Relaxed surfaces of Hf5O9S (P21/c)

Miller indices refer to the conventional cell with roughly a = 26.4 Å, b = 5.2 Å, c = 5.1 Å, beta = 90.2°. A slab's termination, or an adsorbate's site, needn't be the most stable one. Unless it was free, the lattice is the bulk crystal's, which may come from another functional.

A (100) slab (40 Hf, 72 O and 8 S atoms), relaxed in r2SCAN with the first 64 atoms held:
120
Lattice="5.0597 0 0 0 5.1991 0 0 0 66.2595" pbc="T T F"
O 2.518 3.841 19.683
O 5.048 3.957 19.683
O 0.012 1.242 20.138
O 2.542 1.358 20.138
Hf 1.242 2.779 21.071
Hf 3.772 5.02 21.071
O 4.419 3.254 22.022
O 1.889 4.545 22.022
O 4.418 0.653 22.819
O 1.888 1.946 22.819
Hf 1.241 0.178 23.77
Hf 3.771 2.422 23.77
O 0.014 3.838 24.712
O 2.544 3.96 24.712
O 2.515 1.248 25.156
O 5.045 1.351 25.156
Hf 1.283 2.77 26.097
Hf 3.813 5.029 26.097
O 3.128 3.282 27.083
O 0.598 4.516 27.083
O 3.166 0.67 27.82
O 0.636 1.929 27.82
Hf 1.331 0.136 28.796
Hf 3.861 2.463 28.796
O 0.072 3.855 29.879
O 2.602 3.944 29.879
O 0.018 1.201 30.081
O 2.548 1.398 30.081
Hf 1.299 2.649 31.215
Hf 3.829 5.149 31.215
S 3.837 2.653 32.321
S 1.307 5.146 32.321
S 3.835 0.053 33.939
S 1.305 2.546 33.939
Hf 1.313 0.05 35.044
Hf 3.843 2.55 35.044
O 2.595 3.801 36.178
O 0.065 3.998 36.178
O 0.011 1.344 36.381
O 2.54 1.255 36.381
Hf 1.282 2.736 37.464
Hf 3.812 5.063 37.464
O 4.507 3.27 38.44
O 1.977 4.529 38.44
O 4.544 0.683 39.177
O 2.015 1.917 39.177
Hf 1.329 0.17 40.162
Hf 3.859 2.43 40.162
O 0.097 3.848 41.104
O 2.627 3.951 41.104
O 2.599 1.239 41.548
O 0.069 1.361 41.548
Hf 1.371 2.777 42.489
Hf 3.901 5.021 42.489
O 3.254 3.253 43.44
O 0.724 4.546 43.44
O 3.254 0.654 44.237
O 0.724 1.945 44.237
Hf 1.371 0.179 45.188
Hf 3.9 2.42 45.188
O 2.601 3.841 46.122
O 0.071 3.957 46.122
O 0.095 1.242 46.576
O 2.625 1.358 46.576
S 3.685 0.167 7.396
S 1.155 2.432 7.396
Hf 1.254 0.12 8.645
Hf 3.784 2.479 8.645
O 2.533 3.788 9.719
O 0.003 4.011 9.719
O 2.439 1.248 9.996
O 4.969 1.352 9.996
Hf 1.211 2.759 11.025
Hf 3.741 5.039 11.025
O 4.425 3.27 11.998
O 1.895 4.529 11.998
O 4.452 0.676 12.747
O 1.922 1.924 12.747
Hf 1.245 0.175 13.725
Hf 3.775 2.425 13.725
O 0.013 3.846 14.664
O 2.543 3.953 14.664
O 2.517 1.24 15.111
O 5.047 1.36 15.111
Hf 1.288 2.779 16.05
Hf 3.818 5.02 16.05
O 3.171 3.253 17.001
O 0.642 4.546 17.001
O 3.171 0.653 17.799
O 0.641 1.946 17.799
Hf 1.288 0.18 18.749
Hf 3.818 2.42 18.749
Hf 1.325 2.779 47.51
Hf 3.855 5.019 47.51
O 4.501 3.253 48.46
O 1.971 4.546 48.46
O 4.501 0.653 49.259
O 1.971 1.947 49.259
Hf 1.324 0.179 50.209
Hf 3.854 2.42 50.209
O 0.096 3.839 51.148
O 2.626 3.959 51.148
O 2.599 1.246 51.595
O 0.07 1.353 51.595
Hf 1.368 2.774 52.535
Hf 3.898 5.025 52.535
O 3.22 3.275 53.513
O 0.69 4.523 53.513
O 3.248 0.671 54.261
O 0.718 1.929 54.261
Hf 1.401 0.16 55.234
Hf 3.931 2.44 55.234
O 0.173 3.847 56.264
O 2.703 3.951 56.264
O 0.08 1.188 56.54
O 2.61 1.411 56.54
Hf 1.359 2.72 57.614
Hf 3.889 5.079 57.614
S 3.988 2.767 58.863
S 1.458 5.032 58.863
